Relaxed structures from a DFT study of the reaction MoO2Br2* → MoO2Br* + Br* on Mo(110) precovered with 3.6 Br per nm²

They can include metastable forms and reference structures, such as a clean host or a free molecule. Learned potentials proposed many of the starting structures, and made any amorphous part.

A slab (Br4Mo64), relaxed in rev-vdW-DF2 with the first 32 atoms held:
68
Lattice="10.9074 0 0 -3.6358 10.2836 0 0 0 22.5" pbc="T T F"
Mo 0 0 6
Mo 2.727 0 6
Mo 5.454 0 6
Mo 8.181 0 6
Mo -0.909 2.571 6
Mo 1.818 2.571 6
Mo 4.545 2.571 6
Mo 7.272 2.571 6
Mo -1.818 5.142 6
Mo 0.909 5.142 6
Mo 3.636 5.142 6
Mo 6.363 5.142 6
Mo -2.727 7.713 6
Mo 0 7.713 6
Mo 2.727 7.713 6
Mo 5.454 7.713 6
Mo 0.909 1.285 8.226
Mo 3.636 1.285 8.226
Mo 6.363 1.285 8.226
Mo 9.089 1.285 8.226
Mo 0 3.856 8.226
Mo 2.727 3.856 8.226
Mo 5.454 3.856 8.226
Mo 8.181 3.856 8.226
Mo -0.909 6.427 8.226
Mo 1.818 6.427 8.226
Mo 4.545 6.427 8.226
Mo 7.272 6.427 8.226
Mo -1.818 8.998 8.226
Mo 0.909 8.998 8.226
Mo 3.636 8.998 8.226
Mo 6.363 8.998 8.226
Mo 2.726 0.006 10.446
Mo 4.544 2.557 10.422
Mo -2.712 7.715 10.436
Mo 2.731 7.71 10.422
Mo 10.902 0.004 10.471
Mo 1.807 2.584 10.477
Mo 7.279 2.557 10.495
Mo 9.991 2.57 10.479
Mo -1.808 5.142 10.475
Mo 0.925 5.146 10.462
Mo 3.642 5.139 10.478
Mo 6.363 5.133 10.46
Mo 0.008 7.713 10.467
Mo 5.456 7.705 10.47
Mo 1.824 10.279 10.471
Mo 4.544 10.275 10.472
Mo 0.943 1.236 12.595
Mo 3.629 1.266 12.611
Mo 6.245 1.351 12.626
Mo 2.807 3.771 12.603
Mo 8.178 3.892 12.598
Mo 1.784 6.447 12.62
Mo 7.302 6.395 12.646
Mo -0.97 6.474 12.598
Mo 4.479 6.517 12.609
Mo -1.811 8.998 12.616
Mo 0.887 8.975 12.577
Mo 3.687 8.954 12.62
Mo 6.429 8.995 12.59
Mo 9.167 1.221 12.706
Mo 5.48 3.835 12.657
Mo 0.015 3.88 12.683
Br 7.389 0.248 14.729
Br 1.695 4.82 14.728
Br 5.767 5.571 14.719
Br 9.394 3.086 14.758
